Relaxed structures from a DFT study of these cases:
- a 2-atom Pd cluster on graphene
- a single Pd adatom on graphene
- a 3-atom Pd cluster on graphene
- a 4-atom Pd cluster on graphene
- a 5-atom Pd cluster on graphene
- a 6-atom Pd cluster on graphene

They can include metastable forms and reference structures, such as a clean host or a free molecule. Learned potentials proposed many of the starting structures, and made any amorphous part.

A slab (C50Pd5, net moment 1.7 μB), relaxed in rev-vdW-DF2:
55
Lattice="12.3195 0 0 6.1598 10.669 0 0 0 18.5679" pbc="T T F"
C 9.856 0 1.933
C 12.319 0.001 1.922
C 1.232 0.713 1.925
C 11.087 0.711 1.915
C 1.233 2.134 1.922
C 11.088 2.132 1.922
C 2.464 2.845 1.94
C 12.321 2.843 1.925
C 2.463 0.004 1.958
C 4.927 0.003 1.985
C 3.696 0.713 1.964
C 6.159 0.708 1.981
C 8.624 0.709 1.955
C 3.696 2.134 1.955
C 6.155 2.128 2.001
C 8.627 2.127 1.984
C 4.926 2.841 1.984
C 7.39 2.828 2.046
C 9.86 2.841 1.963
C 2.464 4.267 1.955
C 4.923 4.265 2.008
C 9.866 4.259 2.034
C 12.322 4.265 1.958
C 3.692 4.979 1.984
C 11.095 4.974 2.016
C 13.553 4.978 1.964
C 13.554 6.399 1.985
C 16.007 6.4 2.002
C 4.911 7.12 2.046
C 12.326 7.113 2.022
C 14.78 7.114 1.981
C 7.389 8.549 2.034
C 12.322 8.536 2.012
C 14.782 8.536 1.975
C 17.242 8.541 1.984
C 13.551 9.246 1.983
C 16.013 9.248 1.955
C 6.158 9.252 1.964
C 8.623 9.255 2.016
C 11.091 9.252 2.022
C 13.551 10.668 1.975
C 7.385 4.253 2.145
C 6.144 4.97 2.092
C 6.144 6.403 2.145
C 11.104 6.397 2.077
C 9.86 8.552 2.077
C 8.635 4.962 2.179
C 8.633 6.407 2.249
C 7.383 7.131 2.179
C 9.876 7.125 2.168
Pd 9.264 6.77 4.274
Pd 7.791 4.428 4.356
Pd 6.5 6.669 4.355
Pd 5.868 4.813 6.111
Pd 8.032 6.059 6.51

A slab (C50Pd6, net moment 2 μB), relaxed in r2SCAN+rVV10:
56
Lattice="12.2745 0 0 6.1372 10.63 0 0 0 18.5" pbc="T T F"
C 11.051 2.126 1.838
C 12.277 2.835 1.841
C 12.276 4.252 1.823
C 11.05 4.96 1.846
C 13.503 4.96 1.828
C 13.501 6.378 1.828
C 15.953 6.378 1.845
C 14.728 7.086 1.822
C 14.727 8.503 1.84
C 15.953 9.212 1.837
C 9.819 -0.001 1.853
C 12.267 0.001 1.93
C 8.6 0.709 1.929
C 11.046 0.709 1.853
C 13.497 2.128 1.943
C 9.829 2.837 1.866
C 9.824 4.253 1.873
C 14.724 4.255 1.904
C 3.68 4.965 1.919
C 8.599 4.964 1.926
C 6.131 6.375 1.926
C 11.05 6.374 1.919
C 4.905 7.085 1.872
C 12.28 7.084 1.904
C 17.175 8.502 1.865
C 13.508 9.21 1.943
C 1.212 0.713 2.029
C 8.612 2.126 1.957
C 2.442 2.843 2.022
C 4.907 4.269 2.043
C 7.372 4.267 1.999
C 6.137 4.965 1.979
C 8.593 6.375 1.979
C 7.357 7.072 1.999
C 9.823 7.07 2.043
C 12.288 8.496 2.021
C 6.117 9.213 1.957
C 13.517 10.625 2.028
C 7.396 2.85 2.097
C 7.333 8.49 2.096
C 2.424 0.009 2.265
C 6.168 0.7 2.264
C 3.661 2.145 2.262
C 6.167 2.142 2.307
C 4.905 2.861 2.279
C 9.825 8.478 2.28
C 8.563 9.197 2.307
C 11.068 9.193 2.262
C 3.664 0.712 2.376
C 11.066 10.627 2.376
Pd 6.94 2.59 4.268
Pd 7.786 8.746 4.267
Pd 4.262 2.718 4.385
Pd 10.464 8.618 4.385
Pd 5.646 0.284 4.477
Pd 2.942 0.421 4.476

A slab (C50Pd6, net moment 2 μB), relaxed in r2SCAN+rVV10:
56
Lattice="12.2745 0 0 6.1372 10.63 0 0 0 18.5" pbc="T T F"
C 3.679 2.126 1.93
C 13.501 2.128 1.919
C 2.455 2.835 1.913
C 12.274 2.838 1.924
C 12.272 4.254 1.921
C 14.726 4.25 1.917
C 11.047 4.961 1.941
C 13.5 4.962 1.922
C 2.46 0.005 1.977
C 4.91 0 1.97
C 7.362 0.003 2.004
C 12.275 0.015 2.022
C 1.23 0.715 1.957
C 3.686 0.711 1.951
C 6.138 0.709 1.977
C 8.59 0.714 2.014
C 11.049 0.718 2.008
C 6.136 2.125 1.97
C 8.592 2.128 1.982
C 11.047 2.13 1.955
C 4.909 2.831 1.951
C 7.366 2.83 1.979
C 9.82 2.837 1.963
C 4.906 4.244 1.976
C 7.367 4.245 1.998
C 9.818 4.252 1.957
C 6.14 4.942 2.035
C 3.678 4.957 1.955
C 8.594 4.956 1.986
C 8.6 6.373 2.01
C 11.047 6.377 1.957
C 13.498 6.377 1.953
C 15.944 6.369 2.02
C 9.826 7.086 1.986
C 12.273 7.086 1.962
C 14.723 7.083 2.006
C 9.827 8.503 1.998
C 12.273 8.503 1.981
C 8.611 9.219 2.034
C 11.052 9.214 1.979
C 13.496 9.215 2.013
C 9.815 0.016 2.064
C 6.147 6.363 2.123
C 7.384 7.075 2.084
C 7.383 8.501 2.125
C 14.711 8.5 2.063
C 15.938 9.224 2.142
C 4.9 7.073 2.157
C 17.172 8.511 2.209
C 6.147 9.229 2.159
Pd 5.62 6.596 4.279
Pd 6.909 8.855 4.28
Pd 16.466 8.912 4.286
Pd 6.945 7.338 6.477
Pd 4.366 7.35 6.491
Pd 5.622 9.554 6.492

A slab (C50Pd6, net moment 1 μB), relaxed in r2SCAN+rVV10:
56
Lattice="12.2745 0 0 6.1372 10.63 0 0 0 18.5" pbc="T T F"
C 4.904 0 1.942
C 1.231 0.709 1.921
C 3.681 0.708 1.905
C 1.229 2.126 1.925
C 3.68 2.126 1.902
C 2.454 2.834 1.913
C 4.906 2.837 1.919
C 2.455 4.251 1.94
C 4.909 4.254 1.941
C 7.368 8.503 1.945
C 8.594 9.212 1.928
C 8.594 10.628 1.91
C 0.01 0.001 1.971
C 6.126 0.714 1.977
C 11.063 0.716 2.045
C 6.13 2.134 1.957
C 11.052 2.132 2.017
C 7.355 2.845 2.023
C 12.277 2.836 1.96
C 7.363 4.258 1.989
C 9.821 4.253 2.01
C 12.274 4.252 1.965
C 3.681 4.959 1.955
C 6.135 4.961 1.962
C 8.592 4.962 1.996
C 11.049 4.96 1.984
C 13.501 4.959 1.961
C 3.683 6.373 2.01
C 6.14 6.377 1.972
C 8.593 6.378 1.973
C 11.046 6.376 1.988
C 13.5 6.369 2.008
C 4.914 7.08 2.01
C 7.366 7.085 1.963
C 9.819 7.085 1.975
C 12.271 7.08 2.021
C 9.818 8.502 1.956
C 6.148 9.21 1.979
C 11.04 9.213 1.983
C 7.346 0.014 2.093
C 8.59 2.145 2.119
C 9.826 2.844 2.056
C 14.73 7.074 2.062
C 4.926 8.492 2.053
C 12.26 8.497 2.06
C 13.488 9.212 2.146
C 9.841 0.003 2.179
C 8.584 0.722 2.187
C 14.726 8.486 2.172
C 15.973 9.2 2.173
Pd 8.186 1.09 4.279
Pd 13.811 9.019 4.286
Pd 16.277 9.892 4.263
Pd 9.673 0.669 6.492
Pd 15.32 8.771 6.497
Pd 13.393 10.48 6.474

A slab (C50Pd6, net moment 1.9 μB), relaxed in r2SCAN+rVV10:
56
Lattice="12.2745 0 0 6.1372 10.63 0 0 0 18.5" pbc="T T F"
C 9.82 -0.001 1.849
C 11.047 0.709 1.849
C 11.051 2.126 1.835
C 12.276 2.836 1.84
C 12.277 4.252 1.824
C 11.05 4.96 1.848
C 13.502 4.96 1.831
C 13.501 6.378 1.831
C 15.954 6.378 1.847
C 14.727 7.087 1.823
C 14.727 8.503 1.839
C 15.952 9.212 1.834
C 12.268 0.001 1.926
C 8.599 0.708 1.925
C 13.497 2.128 1.943
C 9.829 2.836 1.863
C 9.825 4.253 1.873
C 14.725 4.255 1.907
C 3.679 4.965 1.922
C 8.599 4.963 1.927
C 6.13 6.375 1.927
C 11.05 6.373 1.923
C 4.904 7.085 1.872
C 12.279 7.084 1.907
C 17.175 8.502 1.863
C 13.507 9.21 1.942
C 1.212 0.713 2.027
C 8.612 2.126 1.955
C 2.441 2.843 2.024
C 4.907 4.27 2.046
C 7.373 4.267 1.999
C 6.136 4.964 1.981
C 8.593 6.375 1.981
C 7.356 7.072 1.999
C 9.822 7.069 2.046
C 12.288 8.496 2.023
C 6.117 9.213 1.954
C 13.517 10.626 2.026
C 7.396 2.849 2.097
C 7.334 8.489 2.097
C 2.425 0.009 2.263
C 6.167 0.7 2.263
C 3.662 2.146 2.263
C 6.167 2.142 2.305
C 4.905 2.861 2.28
C 9.825 8.478 2.281
C 8.562 9.197 2.306
C 11.067 9.193 2.263
C 3.664 0.712 2.374
C 11.066 10.627 2.374
Pd 6.945 2.588 4.267
Pd 7.782 8.749 4.267
Pd 4.268 2.717 4.389
Pd 10.458 8.619 4.389
Pd 5.647 0.282 4.475
Pd 2.942 0.424 4.474

A slab (C50Pd6, net moment 2 μB), relaxed in r2SCAN+rVV10:
56
Lattice="12.2745 0 0 6.1372 10.63 0 0 0 18.5" pbc="T T F"
C 7.365 2.835 1.838
C 9.818 2.834 1.839
C 9.817 4.25 1.82
C 8.591 4.96 1.836
C 2.457 0.001 1.914
C 4.908 0.004 1.913
C 1.231 0.711 1.926
C 3.684 0.71 1.89
C 6.137 0.713 1.903
C 3.685 2.122 1.908
C 6.138 2.127 1.855
C 8.592 2.127 1.856
C 11.045 2.127 1.877
C 13.499 2.125 1.909
C 4.913 2.833 1.896
C 12.271 2.832 1.88
C 12.266 4.248 1.892
C 7.366 4.251 1.851
C 11.04 4.957 1.855
C 8.592 6.376 1.873
C 11.039 6.373 1.894
C 9.815 7.086 1.88
C 9.817 8.502 1.91
C 8.596 9.215 1.925
C 7.363 0.018 2.011
C 12.282 0.016 2.011
C 8.591 0.716 1.965
C 11.047 0.715 1.978
C 2.452 2.821 1.955
C 4.924 4.242 1.998
C 13.482 4.949 2.014
C 6.143 4.956 1.956
C 7.371 7.084 1.972
C 12.254 7.076 2.02
C 7.382 8.503 2.009
C 11.033 9.217 1.961
C 9.822 0.019 2.073
C 14.713 4.237 2.084
C 6.154 6.37 2.065
C 13.479 6.365 2.139
C 12.252 8.498 2.096
C 6.167 9.23 2.144
C 3.692 4.937 2.197
C 13.485 9.233 2.214
C 3.694 6.368 2.337
C 4.938 7.073 2.306
C 14.712 7.077 2.344
C 14.727 8.519 2.347
C 15.959 9.243 2.312
C 4.939 8.52 2.353
Pd 3.009 4.36 4.239
Pd 12.656 8.924 4.257
Pd 5.714 8.959 4.301
Pd 13.945 6.627 4.418
Pd 4.424 6.619 4.462
Pd 15.319 9.012 4.467

A slab (C50Pd6, net moment 2 μB), relaxed in r2SCAN+rVV10:
56
Lattice="12.2745 0 0 6.1372 10.63 0 0 0 18.5" pbc="T T F"
C 0.003 -0.001 1.922
C 2.453 -0.001 1.922
C 1.227 0.71 1.914
C 1.228 2.126 1.927
C 2.453 2.835 1.945
C 12.277 2.836 1.946
C 7.364 7.087 1.948
C 7.365 8.502 1.927
C 6.139 9.211 1.929
C 8.59 9.211 1.929
C 3.676 0.707 1.959
C 11.053 0.707 1.959
C 3.676 2.128 1.974
C 11.054 2.129 1.974
C 4.896 2.845 2.032
C 9.833 2.845 2.033
C 2.454 4.253 1.963
C 4.907 4.258 1.998
C 7.365 4.261 2.02
C 9.823 4.258 1.999
C 12.275 4.253 1.963
C 3.679 4.962 1.975
C 6.135 4.965 1.992
C 8.594 4.965 1.993
C 11.05 4.962 1.975
C 13.502 4.961 1.969
C 3.684 6.376 1.98
C 6.137 6.379 1.962
C 8.592 6.379 1.962
C 11.045 6.376 1.981
C 13.502 6.375 1.999
C 4.91 7.085 1.966
C 9.819 7.085 1.966
C 12.272 7.081 2.011
C 14.732 7.08 2.011
C 4.914 8.502 1.959
C 9.816 8.502 1.959
C 11.039 9.208 2.01
C 15.964 9.208 2.01
C 11.032 10.624 2.024
C 15.972 10.624 2.024
C 6.131 2.141 2.126
C 8.599 2.141 2.126
C 7.365 2.855 2.093
C 12.262 8.491 2.062
C 14.742 8.491 2.062
C 13.502 9.192 2.13
C 6.121 0.707 2.151
C 8.609 0.707 2.151
C 13.502 10.616 2.19
Pd 6.064 1.485 4.287
Pd 8.663 1.488 4.288
Pd 13.502 9.728 4.278
Pd 6.097 0.018 6.487
Pd 8.634 0.022 6.487
Pd 7.363 2.268 6.498

A slab (C50Pd6, net moment 1.3 μB), relaxed in PBEsol:
56
Lattice="12.294 0 0 6.147 10.6469 0 0 0 18.5294" pbc="T T F"
C 3.691 0.712 1.849
C 6.148 2.13 1.815
C 8.606 2.13 1.822
C 11.063 2.129 1.85
C 7.377 2.839 1.801
C 9.834 2.838 1.805
C 7.377 4.258 1.82
C 9.832 4.257 1.788
C 8.604 4.968 1.803
C 11.058 4.965 1.845
C 8.605 6.387 1.849
C 2.461 0.002 1.881
C 4.916 0.005 1.881
C 1.234 0.712 1.901
C 6.146 0.714 1.873
C 3.692 2.126 1.878
C 13.52 2.129 1.89
C 4.921 2.837 1.869
C 12.291 2.836 1.862
C 12.285 4.254 1.895
C 6.152 4.964 1.949
C 11.057 6.383 1.898
C 9.831 7.098 1.864
C 9.833 8.515 1.892
C 8.61 9.23 1.901
C 0.009 0.017 2.003
C 7.373 0.019 2.012
C 8.604 0.717 1.953
C 11.065 0.716 1.964
C 2.456 2.826 1.95
C 4.933 4.247 2.007
C 7.382 7.095 1.961
C 7.395 8.517 2.002
C 11.052 9.232 1.956
C 9.837 0.02 2.076
C 14.735 4.239 2.126
C 13.501 4.955 2.061
C 6.165 6.38 2.073
C 12.27 7.085 2.064
C 12.267 8.513 2.133
C 13.492 6.37 2.22
C 6.182 9.248 2.158
C 3.701 4.937 2.257
C 13.502 9.254 2.264
C 3.706 6.374 2.434
C 4.953 7.084 2.352
C 4.952 8.537 2.392
C 14.749 8.54 2.437
C 15.987 9.265 2.355
C 14.728 7.084 2.47
Pd 3.061 4.386 4.238
Pd 12.706 8.975 4.246
Pd 5.704 8.967 4.298
Pd 4.432 6.646 4.469
Pd 14.017 6.671 4.453
Pd 15.352 9.03 4.472

A slab (C50Pd6, net moment 1.3 μB), relaxed in rev-vdW-DF2:
56
Lattice="12.3195 0 0 6.1598 10.669 0 0 0 18.5679" pbc="T T F"
C 6.16 2.134 1.836
C 7.392 2.845 1.828
C 9.854 2.844 1.842
C 7.392 4.267 1.847
C 9.853 4.266 1.827
C 8.623 4.978 1.84
C 2.466 0.001 1.91
C 4.926 0.004 1.897
C 1.236 0.713 1.929
C 3.698 0.713 1.874
C 6.159 0.714 1.885
C 3.699 2.131 1.893
C 8.623 2.134 1.851
C 11.086 2.135 1.884
C 13.548 2.133 1.914
C 4.931 2.843 1.878
C 12.317 2.842 1.891
C 12.311 4.264 1.911
C 11.081 4.975 1.871
C 8.623 6.4 1.88
C 11.08 6.396 1.912
C 9.851 7.112 1.89
C 9.853 8.533 1.915
C 8.627 9.249 1.928
C 7.39 0.016 2.006
C 12.327 0.016 2.021
C 8.622 0.718 1.962
C 11.088 0.718 1.985
C 2.461 2.832 1.958
C 4.941 4.258 1.992
C 6.165 4.975 1.953
C 13.531 4.966 2.042
C 7.397 7.11 1.98
C 12.298 7.101 2.047
C 7.41 8.534 2.018
C 11.075 9.251 1.964
C 9.857 0.018 2.081
C 14.768 4.251 2.105
C 6.176 6.394 2.074
C 12.296 8.53 2.117
C 3.707 4.955 2.211
C 13.527 6.387 2.179
C 6.191 9.264 2.162
C 13.535 9.268 2.228
C 4.956 7.099 2.327
C 16.018 9.278 2.332
C 3.708 6.392 2.361
C 14.767 7.103 2.38
C 4.958 8.552 2.377
C 14.782 8.55 2.37
Pd 3.038 4.373 4.257
Pd 5.736 8.992 4.332
Pd 12.71 8.974 4.277
Pd 4.448 6.647 4.492
Pd 14.011 6.66 4.46
Pd 15.382 9.051 4.497

A slab (C50Pd6, net moment 1.5 μB), relaxed in PBEsol:
56
Lattice="12.294 0 0 6.147 10.6469 0 0 0 18.5294" pbc="T T F"
C 2.457 -0.001 1.9
C 1.23 0.712 1.888
C 1.229 2.129 1.903
C 2.457 2.841 1.929
C 12.296 2.841 1.929
C 7.377 7.098 1.932
C 4.922 8.515 1.95
C 7.376 8.515 1.905
C 9.831 8.515 1.949
C 6.149 9.226 1.909
C 8.604 9.226 1.908
C 6.149 10.646 1.901
C 3.68 0.709 1.953
C 11.073 0.708 1.954
C 3.68 2.132 1.97
C 11.073 2.131 1.971
C 4.914 4.265 2.003
C 7.377 4.268 2.034
C 9.839 4.265 2.003
C 12.295 4.26 1.951
C 14.752 4.26 1.95
C 3.685 4.971 1.968
C 6.144 4.973 1.995
C 8.609 4.973 1.995
C 11.068 4.97 1.968
C 13.523 4.97 1.957
C 3.69 6.386 1.974
C 6.147 6.388 1.952
C 8.606 6.388 1.951
C 11.063 6.386 1.974
C 13.523 6.385 1.996
C 4.918 7.096 1.956
C 9.835 7.097 1.955
C 12.291 7.092 2.013
C 14.756 7.092 2.014
C 11.056 9.223 2.019
C 15.991 9.223 2.02
C 11.048 10.641 2.043
C 15.999 10.641 2.044
C 4.902 2.85 2.052
C 7.376 2.863 2.133
C 9.851 2.85 2.053
C 12.28 8.504 2.081
C 14.766 8.504 2.081
C 6.126 0.708 2.204
C 8.627 0.708 2.205
C 6.138 2.148 2.172
C 8.615 2.148 2.173
C 13.523 9.203 2.166
C 13.523 10.63 2.25
Pd 6.073 1.483 4.276
Pd 8.676 1.485 4.278
Pd 13.523 9.772 4.279
Pd 7.372 2.273 6.449
Pd 6.101 0.022 6.457
Pd 8.645 0.023 6.459

A slab (C50Pd6, net moment 1.6 μB), relaxed in rev-vdW-DF2:
56
Lattice="12.3195 0 0 6.1598 10.669 0 0 0 18.5679" pbc="T T F"
C 0.002 -0.001 1.917
C 2.462 -0.001 1.917
C 1.232 0.713 1.907
C 1.232 2.133 1.92
C 2.462 2.846 1.942
C 12.321 2.846 1.942
C 7.392 8.534 1.928
C 6.161 9.245 1.928
C 8.622 9.245 1.928
C 3.689 0.71 1.958
C 11.095 0.71 1.958
C 3.688 2.136 1.973
C 11.095 2.136 1.974
C 4.914 2.855 2.045
C 9.87 2.855 2.046
C 4.925 4.274 2.007
C 7.392 4.276 2.033
C 9.859 4.274 2.007
C 12.32 4.269 1.964
C 14.783 4.269 1.964
C 3.693 4.981 1.979
C 6.157 4.983 2.002
C 8.626 4.983 2.002
C 11.09 4.981 1.979
C 13.552 4.98 1.971
C 3.698 6.4 1.986
C 6.16 6.402 1.969
C 8.624 6.402 1.969
C 11.086 6.4 1.986
C 13.551 6.398 2.004
C 4.929 7.111 1.971
C 7.392 7.113 1.953
C 9.855 7.111 1.971
C 12.317 7.107 2.018
C 14.786 7.107 2.018
C 4.932 8.533 1.963
C 9.852 8.533 1.962
C 11.08 9.243 2.018
C 16.023 9.243 2.018
C 11.073 10.663 2.035
C 16.03 10.663 2.035
C 7.392 2.866 2.115
C 12.307 8.522 2.075
C 14.796 8.522 2.075
C 6.142 0.71 2.178
C 8.642 0.709 2.178
C 6.152 2.15 2.151
C 8.632 2.15 2.152
C 13.551 9.226 2.151
C 13.551 10.655 2.221
Pd 6.074 1.495 4.311
Pd 8.708 1.496 4.312
Pd 13.552 9.77 4.311
Pd 6.103 0.013 6.511
Pd 8.678 0.015 6.512
Pd 7.39 2.294 6.511
